Relaxed structures: P63/mcm Ti5Si3(10-10) on I4/mmm TiGa3(112)

2 cells of Ti5Si3(10-10) on 3 of TiGa3(112), with [0001] along [1-10]; the film is strained by +3.9% and +2.8% in the plane and −1.7% along its normal. The learned potential PET-MAD placed the film on the substrate, for up to three pairs of terminations. DFT then relaxed up to 6 Å on each side of the interface, with the rest of the substrate held and the rest of the film rigid, and the same atoms of each slab alone.

The interface (54 Ga, 24 Si and 58 Ti atoms), relaxed in r2SCAN+rVV10:
136
Lattice="0 5.3044 0 -15.2955 0 0 0 0 38.4" pbc="T T F"
Ga -12.299 5.298 7.031
Ga -7.201 5.298 7.031
Ga -2.102 5.298 7.031
Ga -14.607 1.393 7.16
Ga -9.509 1.393 7.16
Ga -4.41 1.393 7.16
Ga -14.61 3.911 7.163
Ga -9.512 3.911 7.163
Ga -4.413 3.911 7.163
Ti -11.973 2.646 7.326
Ti -6.875 2.646 7.326
Ti -1.776 2.646 7.326
Ga -13.18 1.322 9.434
Ga -8.082 1.322 9.434
Ga -2.983 1.322 9.434
Ga -13.179 3.979 9.436
Ga -8.08 3.979 9.436
Ga -2.982 3.979 9.436
Ti -10.666 5.303 9.352
Ti -5.568 5.303 9.352
Ti -0.469 5.303 9.352
Ga -10.582 2.65 9.484
Ga -5.484 2.65 9.484
Ga -0.385 2.65 9.484
Ga -14.336 0 11.694
Ga -9.237 0 11.694
Ga -4.139 0 11.694
Ga -11.787 1.326 11.694
Ga -6.688 1.326 11.694
Ga -1.59 1.326 11.694
Ti -14.336 2.652 11.694
Ti -9.237 2.652 11.694
Ti -4.139 2.652 11.694
Ga -11.787 3.978 11.694
Ga -6.688 3.978 11.694
Ga -1.59 3.978 11.694
Ga -10.407 1.343 13.948
Ga -0.204 1.293 13.938
Ga -0.203 3.943 13.937
Ti -12.95 5.293 13.92
Ti -2.768 5.277 13.921
Ti -7.833 0.017 13.991
Ga -5.307 1.318 13.988
Ga -12.959 2.647 13.981
Ga -2.777 2.622 13.968
Ga -7.821 2.663 13.963
Ga -10.412 3.984 13.952
Ga -5.308 3.997 13.972
Ga -1.404 5.188 16.141
Ga -11.705 0.062 16.199
Ga -14.145 1.286 16.19
Ga -9.016 1.367 16.209
Ti -1.328 2.531 16.216
Ga -14.125 3.899 16.229
Ga -3.946 3.917 16.229
Ga -9.008 4.078 16.152
Ga -3.93 1.292 16.27
Ti -11.557 2.711 16.288
Ti -6.487 2.678 16.292
Ga -6.459 0.016 16.373
Ga -9.762 2.928 18.334
Ga -2.516 3.715 18.329
Ti -15.262 5.194 18.319
Ti -10.372 0.198 18.363
Ga -2.41 1.096 18.401
Ga -12.869 1.483 18.468
Ga -12.771 4.116 18.598
Ga -7.425 4.077 18.61
Ga -7.784 1.313 18.747
Ga -5.365 2.366 18.722
Ti -4.849 5.042 18.716
Ga -0.172 2.553 18.824
Ti -11.164 2.348 20.389
Ti -1.646 4.86 20.499
Ti -3.558 2.273 20.558
Ti -9.081 4.87 20.551
Ti -14.038 0.846 20.805
Ti -14.014 3.521 20.869
Ti -6.341 0.874 20.977
Ti -6.33 3.559 21.043
Si -11.62 4.955 21.057
Si -8.628 2.208 21.295
Si -1.047 2.227 21.306
Si -4.088 4.92 21.276
Si -12.52 2.159 22.602
Si -4.881 2.173 22.742
Si -0.192 4.828 22.657
Si -7.835 4.885 22.748
Ti -10.205 3.56 22.948
Ti -10.169 0.902 22.99
Ti -2.513 0.895 23.018
Ti -2.559 3.548 23.009
Ti -13.035 4.845 23.446
Ti -14.931 2.197 23.557
Ti -7.304 2.219 23.609
Ti -5.425 4.848 23.614
Ti -12.036 2.212 25.105
Si -9.355 2.243 25.135
Si -1.665 2.226 25.141
Si -11.067 4.86 25.118
Ti -0.703 4.875 25.128
Ti -4.343 2.219 25.172
Ti -8.394 4.888 25.165
Si -3.386 4.87 25.151
Ti -14.947 2.219 26.724
Ti -7.299 2.219 26.724
Ti -13.09 4.881 26.724
Ti -5.443 4.881 26.724
Ti -10.195 0.899 27.268
Ti -2.547 0.899 27.268
Ti -10.194 3.549 27.267
Ti -2.546 3.549 27.267
Si -12.507 2.227 27.619
Si -4.859 2.227 27.619
Si -7.883 4.875 27.617
Si -0.236 4.875 27.617
Si -8.693 2.223 29.005
Si -1.045 2.223 29.005
Si -11.698 4.874 29.006
Si -4.051 4.874 29.006
Ti -14.019 0.897 29.336
Ti -6.372 0.897 29.336
Ti -14.021 3.549 29.338
Ti -6.373 3.549 29.338
Ti -11.143 2.221 29.863
Ti -3.496 2.221 29.863
Ti -9.246 4.874 29.862
Ti -1.598 4.874 29.862
Si -13.086 2.226 31.435
Ti -7.995 2.226 31.402
Si -5.439 2.226 31.435
Ti -0.347 2.226 31.402
Si -14.954 4.879 31.436
Ti -12.397 4.883 31.4
Si -7.306 4.879 31.436
Ti -4.749 4.883 31.4

The strained slab of P63/mcm Ti5Si3(10-10) alone (24 Si and 40 Ti atoms), relaxed in r2SCAN+rVV10:
64
Lattice="0 5.3044 0 -15.2955 0 0 0 0 24" pbc="T T F"
Ti -11.267 2.189 6.616
Ti -3.62 2.189 6.616
Ti -9.155 4.841 6.616
Ti -1.508 4.841 6.616
Si -8.693 2.189 6.945
Si -1.045 2.189 6.945
Si -11.729 4.841 6.944
Si -4.082 4.841 6.944
Ti -14.035 0.863 7.045
Ti -6.388 0.863 7.045
Ti -14.035 3.515 7.044
Ti -6.387 3.515 7.044
Si -12.582 2.189 8.756
Si -4.934 2.188 8.757
Si -7.841 4.84 8.756
Si -0.193 4.84 8.756
Ti -10.211 0.863 8.91
Ti -2.563 0.863 8.91
Ti -10.211 3.515 8.911
Ti -2.564 3.515 8.911
Ti -15.038 2.188 9.487
Ti -7.39 2.188 9.487
Ti -13.033 4.841 9.487
Ti -5.385 4.84 9.486
Si -9.358 2.187 11.108
Si -1.711 2.187 11.108
Si -11.064 4.842 11.108
Si -3.417 4.842 11.108
Ti -12.003 2.189 11.153
Ti -4.355 2.189 11.153
Ti -8.42 4.84 11.152
Ti -0.772 4.84 11.152
Ti -14.963 2.184 12.706
Ti -7.316 2.184 12.706
Ti -13.107 4.846 12.706
Ti -5.459 4.846 12.706
Ti -10.212 0.864 13.25
Ti -2.564 0.864 13.25
Ti -10.211 3.514 13.249
Ti -2.563 3.514 13.249
Si -12.524 2.192 13.6
Si -4.876 2.192 13.6
Si -7.9 4.84 13.599
Si -0.252 4.84 13.599
Si -8.71 2.188 14.987
Si -1.062 2.188 14.987
Si -11.715 4.839 14.987
Si -4.067 4.839 14.987
Ti -14.036 0.862 15.318
Ti -6.388 0.862 15.318
Ti -14.038 3.514 15.32
Ti -6.39 3.514 15.32
Ti -11.16 2.186 15.845
Ti -3.513 2.186 15.845
Ti -9.263 4.838 15.844
Ti -1.615 4.838 15.844
Si -13.103 2.191 17.417
Ti -8.012 2.191 17.384
Si -5.455 2.191 17.417
Ti -0.364 2.191 17.384
Si -14.971 4.843 17.418
Ti -12.414 4.848 17.382
Si -7.323 4.843 17.418
Ti -4.766 4.848 17.382

The interface (54 Ga, 24 Si and 58 Ti atoms), relaxed in r2SCAN+rVV10:
136
Lattice="0 5.3044 0 -15.2955 0 0 0 0 38.4" pbc="T T F"
Ga -12.299 5.298 6.914
Ga -7.201 5.298 6.914
Ga -2.102 5.298 6.914
Ga -14.607 1.393 7.044
Ga -9.509 1.393 7.044
Ga -4.41 1.393 7.044
Ga -14.61 3.911 7.047
Ga -9.512 3.911 7.047
Ga -4.413 3.911 7.047
Ti -11.973 2.646 7.21
Ti -6.875 2.646 7.21
Ti -1.776 2.646 7.21
Ti -10.666 5.303 9.235
Ti -5.568 5.303 9.235
Ti -0.469 5.303 9.235
Ga -13.18 1.322 9.317
Ga -8.082 1.322 9.317
Ga -2.983 1.322 9.317
Ga -13.179 3.979 9.319
Ga -8.08 3.979 9.319
Ga -2.982 3.979 9.319
Ga -10.582 2.65 9.368
Ga -5.484 2.65 9.368
Ga -0.385 2.65 9.368
Ga -14.336 0 11.577
Ga -9.237 0 11.577
Ga -4.139 0 11.577
Ga -11.787 1.326 11.577
Ga -6.688 1.326 11.577
Ga -1.59 1.326 11.577
Ti -14.336 2.652 11.577
Ti -9.237 2.652 11.577
Ti -4.139 2.652 11.577
Ga -11.787 3.978 11.577
Ga -6.688 3.978 11.577
Ga -1.59 3.978 11.577
Ti -12.922 0.002 13.845
Ti -7.864 0.002 13.837
Ga -5.328 1.319 13.822
Ga -0.165 1.331 13.822
Ga -2.737 2.645 13.807
Ga -5.318 3.968 13.827
Ga -0.187 3.97 13.802
Ti -2.748 5.297 13.799
Ga -10.398 1.323 13.865
Ga -12.892 2.653 13.855
Ga -7.867 2.654 13.88
Ga -10.393 3.994 13.875
Ga -3.921 1.299 15.983
Ga -14.129 3.981 16.027
Ga -1.358 5.3 16.015
Ga -14.084 1.358 16.122
Ti -1.341 2.64 16.061
Ga -3.894 3.969 16.053
Ga -6.529 5.28 16.082
Ga -11.603 0.023 16.173
Ga -9.031 1.353 16.178
Ti -11.544 2.669 16.231
Ti -6.423 2.651 16.174
Ga -9.012 3.979 16.206
Ti -0.028 0.04 18.246
Ti -5.051 5.277 18.247
Ga -7.42 1.291 18.287
Ga -2.495 1.283 18.262
Ga -4.753 2.575 18.337
Ga -12.908 3.975 18.291
Ga -2.441 4.032 18.327
Ga -0.168 2.737 18.441
Ti -10.206 5.27 18.437
Ga -7.666 3.998 18.533
Ga -12.694 1.324 18.568
Ga -10.256 2.63 18.673
Si -8.752 1.267 20.339
Si -4.047 4.096 20.32
Si -1.026 1.23 20.357
Si -11.615 3.997 20.404
Ti -6.346 2.649 20.499
Ti -13.991 2.633 20.612
Ti -13.939 5.279 20.663
Ti -6.413 5.303 20.663
Ti -3.631 1.365 20.922
Ti -9.149 3.965 21.005
Ti -11.188 1.29 21.117
Ti -1.494 3.974 21.091
Ti -8.167 1.283 22.745
Si -5.482 1.367 22.701
Si -7.206 3.89 22.718
Si -14.862 3.954 22.742
Si -13.143 1.347 22.757
Ti -0.538 1.323 22.778
Ti -12.193 3.99 22.781
Ti -4.495 3.965 22.753
Ti -11.112 1.321 24.329
Ti -3.457 1.316 24.305
Ti -9.233 3.954 24.314
Ti -1.587 3.965 24.323
Ti -6.342 5.29 24.815
Ti -13.997 2.641 24.87
Ti -6.344 2.638 24.86
Ti -13.999 5.293 24.856
Si -8.658 1.314 25.228
Si -1.01 1.314 25.228
Si -11.684 3.967 25.226
Si -4.036 3.967 25.226
Si -12.481 1.314 26.586
Si -4.833 1.314 26.586
Si -7.86 3.966 26.586
Si -0.213 3.966 26.586
Ti -10.171 2.64 26.955
Ti -2.524 2.64 26.955
Ti -10.172 5.293 26.952
Ti -2.524 5.293 26.952
Ti -14.913 1.309 27.489
Ti -7.266 1.309 27.489
Ti -13.075 3.962 27.49
Ti -5.427 3.962 27.49
Ti -12.026 1.315 29.044
Ti -4.378 1.315 29.044
Ti -8.315 3.964 29.044
Ti -0.668 3.964 29.044
Si -9.279 1.315 29.055
Si -1.631 1.315 29.055
Si -11.062 3.97 29.056
Si -3.414 3.97 29.056
Ti -14.946 1.327 30.674
Ti -7.298 1.327 30.674
Ti -13.041 3.976 30.675
Ti -5.393 3.976 30.675
Ti -10.169 2.645 31.109
Ti -2.522 2.645 31.109
Ti -10.176 5.299 31.112
Ti -2.528 5.299 31.112
Si -12.45 1.329 31.538
Si -4.802 1.329 31.538
Si -7.893 3.983 31.539
Si -0.246 3.983 31.539

The strained slab of P63/mcm Ti5Si3(10-10) alone (24 Si and 40 Ti atoms), relaxed in r2SCAN+rVV10:
64
Lattice="0 5.3044 0 -15.2955 0 0 0 0 25.6" pbc="T T F"
Si -8.642 1.323 7.164
Si -0.994 1.324 7.164
Si -11.692 3.975 7.163
Si -4.044 3.975 7.163
Ti -13.989 2.646 7.566
Ti -6.341 2.646 7.566
Ti -13.992 5.299 7.566
Ti -6.345 5.299 7.566
Ti -11.11 1.323 8.013
Ti -3.462 1.323 8.013
Ti -9.224 3.974 8.014
Ti -1.577 3.974 8.014
Si -13.093 1.319 9.629
Si -5.445 1.319 9.629
Si -14.888 3.972 9.629
Si -7.24 3.971 9.629
Ti -8.142 1.317 9.652
Ti -0.495 1.317 9.652
Ti -12.191 3.97 9.651
Ti -4.543 3.97 9.651
Ti -11.085 1.319 11.219
Ti -3.437 1.319 11.219
Ti -9.248 3.971 11.22
Ti -1.6 3.971 11.219
Ti -13.99 2.645 11.747
Ti -6.342 2.645 11.747
Ti -13.991 5.297 11.747
Ti -6.343 5.297 11.747
Si -8.654 1.319 12.121
Si -1.006 1.319 12.121
Si -11.679 3.972 12.12
Si -4.031 3.972 12.12
Si -12.476 1.319 13.479
Si -4.829 1.319 13.479
Si -7.856 3.971 13.479
Si -0.208 3.971 13.479
Ti -10.167 2.645 13.849
Ti -2.519 2.645 13.849
Ti -10.168 5.298 13.846
Ti -2.52 5.298 13.846
Ti -14.909 1.314 14.382
Ti -7.261 1.314 14.382
Ti -13.07 3.967 14.384
Ti -5.423 3.967 14.384
Ti -12.022 1.32 15.937
Si -9.274 1.32 15.949
Ti -4.374 1.32 15.937
Si -1.627 1.32 15.949
Si -11.057 3.975 15.95
Ti -8.311 3.969 15.938
Si -3.41 3.975 15.95
Ti -0.663 3.969 15.938
Ti -14.941 1.332 17.568
Ti -7.293 1.332 17.568
Ti -13.037 3.982 17.569
Ti -5.389 3.982 17.569
Ti -10.171 0 18.006
Ti -2.524 0 18.006
Ti -10.165 2.65 18.003
Ti -2.517 2.65 18.003
Si -12.446 1.334 18.432
Si -4.798 1.334 18.432
Si -7.889 3.988 18.432
Si -0.241 3.988 18.432

The interface (54 Ga, 24 Si and 58 Ti atoms), relaxed in r2SCAN+rVV10:
136
Lattice="0 5.3044 0 -15.2955 0 0 0 0 38.4" pbc="T T F"
Ga -12.299 5.298 6.996
Ga -7.201 5.298 6.996
Ga -2.102 5.298 6.996
Ga -14.607 1.393 7.125
Ga -9.509 1.393 7.125
Ga -4.41 1.393 7.125
Ga -14.61 3.911 7.128
Ga -9.512 3.911 7.128
Ga -4.413 3.911 7.128
Ti -11.973 2.646 7.291
Ti -6.875 2.646 7.291
Ti -1.776 2.646 7.291
Ti -10.666 5.303 9.316
Ti -5.568 5.303 9.316
Ti -0.469 5.303 9.316
Ga -13.18 1.322 9.399
Ga -8.082 1.322 9.399
Ga -2.983 1.322 9.399
Ga -10.582 2.65 9.449
Ga -5.484 2.65 9.449
Ga -0.385 2.65 9.449
Ga -13.179 3.979 9.4
Ga -8.08 3.979 9.4
Ga -2.982 3.979 9.4
Ga -14.336 0 11.659
Ga -9.237 0 11.659
Ga -4.139 0 11.659
Ga -11.787 1.326 11.659
Ga -6.688 1.326 11.659
Ga -1.59 1.326 11.659
Ti -14.336 2.652 11.659
Ti -9.237 2.652 11.659
Ti -4.139 2.652 11.659
Ga -11.787 3.978 11.659
Ga -6.688 3.978 11.659
Ga -1.59 3.978 11.659
Ga -5.291 1.337 13.897
Ga -0.214 1.321 13.925
Ga -12.962 2.623 13.945
Ga -7.856 2.644 13.899
Ga -2.749 2.647 13.946
Ga -10.411 3.958 13.889
Ga -5.289 3.999 13.892
Ga -0.216 3.98 13.94
Ti -12.967 5.273 13.914
Ti -7.837 5.296 13.884
Ti -2.717 5.298 13.95
Ga -10.369 1.31 13.965
Ga -3.936 1.276 16.147
Ti -6.434 2.697 16.122
Ga -9.016 3.952 16.111
Ga -11.556 5.301 16.111
Ga -6.553 0.057 16.199
Ga -14.174 1.336 16.196
Ti -1.352 2.628 16.247
Ti -11.521 2.684 16.218
Ga -14.154 3.947 16.241
Ga -3.92 3.929 16.156
Ga -8.932 1.307 16.269
Ga -1.288 5.301 16.312
Ga -12.639 1.354 18.18
Ga -7.613 3.938 18.22
Ga -2.465 4.009 18.311
Ti -5.052 5.078 18.327
Ga -2.616 1.367 18.403
Ti -10.25 5.025 18.4
Ga -9.995 2.394 18.512
Ga -12.767 4.074 18.515
Ga -5.53 2.382 18.653
Ti -15.235 5.233 18.787
Ga -14.282 2.422 19.808
Ga -6.992 0.453 19.934
Si -3.831 3.795 20.43
Ti -1.273 3.209 20.514
Si -1.833 0.562 20.599
Ti -12.233 0.824 20.647
Si -9.52 0.966 20.596
Si -11.28 3.616 20.583
Ti -8.688 3.687 20.623
Ti -4.426 1.084 20.667
Ti -15.159 0.968 22.105
Ti -13.363 3.65 22.115
Ti -5.768 3.753 22.115
Ti -7.641 1.021 22.33
Ti -2.847 2.262 22.592
Ti -10.457 2.286 22.655
Ti -2.905 4.901 22.691
Ti -10.495 4.951 22.701
Si -0.544 3.592 22.987
Si -12.78 1.003 23.078
Si -5.164 1.035 23.073
Si -8.171 3.66 23.09
Si -1.347 0.947 24.384
Si -12.011 3.581 24.402
Si -4.366 3.563 24.398
Si -9.028 0.954 24.47
Ti -14.329 4.93 24.738
Ti -14.342 2.284 24.755
Ti -6.688 2.3 24.799
Ti -6.657 4.96 24.783
Ti -11.439 0.941 25.349
Ti -3.779 0.946 25.337
Ti -9.583 3.62 25.344
Ti -1.909 3.596 25.296
Si -13.48 0.969 26.896
Ti -8.527 0.979 26.896
Si -5.833 0.969 26.896
Ti -0.879 0.979 26.896
Si -15.181 3.62 26.896
Ti -12.485 3.604 26.896
Si -7.533 3.62 26.896
Ti -4.838 3.604 26.896
Ti -11.466 0.967 28.471
Ti -3.818 0.967 28.471
Ti -9.549 3.621 28.472
Ti -1.901 3.621 28.472
Ti -14.331 2.292 29.064
Ti -6.683 2.292 29.064
Ti -14.332 4.946 29.071
Ti -6.684 4.946 29.071
Si -9.032 0.974 29.318
Si -1.384 0.974 29.318
Si -11.983 3.618 29.318
Si -4.335 3.618 29.318
Si -12.832 0.969 30.899
Si -5.184 0.969 30.899
Si -8.179 3.619 30.903
Si -0.531 3.619 30.903
Ti -10.507 2.296 31.027
Ti -2.859 2.296 31.027
Ti -10.507 4.946 31.022
Ti -2.86 4.946 31.022
Ti -7.712 0.967 31.454
Ti -0.064 0.967 31.454
Ti -13.299 3.62 31.457
Ti -5.651 3.62 31.457

The strained slab of P63/mcm Ti5Si3(10-10) alone (24 Si and 40 Ti atoms), relaxed in r2SCAN+rVV10:
64
Lattice="0 5.3044 0 -15.2955 0 0 0 0 24" pbc="T T F"
Si -9.598 0.945 6.537
Si -1.926 0.9 6.535
Si -11.399 3.575 6.537
Si -3.778 3.622 6.536
Ti -12.148 0.917 6.594
Ti -4.468 0.988 6.589
Ti -1.236 3.537 6.589
Ti -8.849 3.605 6.595
Ti -15.272 0.924 8.14
Ti -7.64 0.939 8.14
Ti -13.355 3.58 8.141
Ti -5.725 3.591 8.141
Ti -2.851 2.259 8.64
Ti -10.498 2.259 8.658
Ti -10.498 4.911 8.653
Ti -2.85 4.911 8.66
Si -12.824 0.928 8.995
Si -5.182 0.944 8.987
Si -8.173 3.592 8.995
Si -0.519 3.574 8.986
Si -9 0.932 10.392
Si -1.351 0.941 10.389
Si -11.995 3.587 10.391
Si -4.348 3.578 10.388
Ti -14.319 2.256 10.731
Ti -6.677 2.261 10.731
Ti -14.326 4.908 10.73
Ti -6.671 4.913 10.73
Ti -11.431 0.93 11.295
Ti -3.785 0.93 11.29
Ti -9.566 3.586 11.296
Ti -1.915 3.587 11.29
Si -13.471 0.933 12.86
Ti -8.518 0.943 12.861
Si -5.823 0.933 12.86
Ti -0.87 0.943 12.861
Si -15.172 3.584 12.861
Ti -12.476 3.568 12.861
Si -7.524 3.584 12.861
Ti -4.828 3.568 12.861
Ti -11.457 0.931 14.436
Ti -3.809 0.931 14.436
Ti -9.54 3.585 14.437
Ti -1.892 3.585 14.437
Ti -14.322 2.256 15.029
Ti -6.674 2.256 15.029
Ti -14.322 4.909 15.036
Ti -6.675 4.909 15.036
Si -9.022 0.938 15.283
Si -1.375 0.938 15.283
Si -11.974 3.582 15.283
Si -4.326 3.582 15.283
Si -12.823 0.933 16.864
Si -5.175 0.933 16.864
Si -8.17 3.583 16.868
Si -0.522 3.583 16.868
Ti -10.498 2.26 16.992
Ti -2.85 2.26 16.992
Ti -10.498 4.91 16.987
Ti -2.85 4.91 16.987
Ti -7.703 0.931 17.419
Ti -0.055 0.931 17.419
Ti -13.29 3.584 17.422
Ti -5.642 3.584 17.422
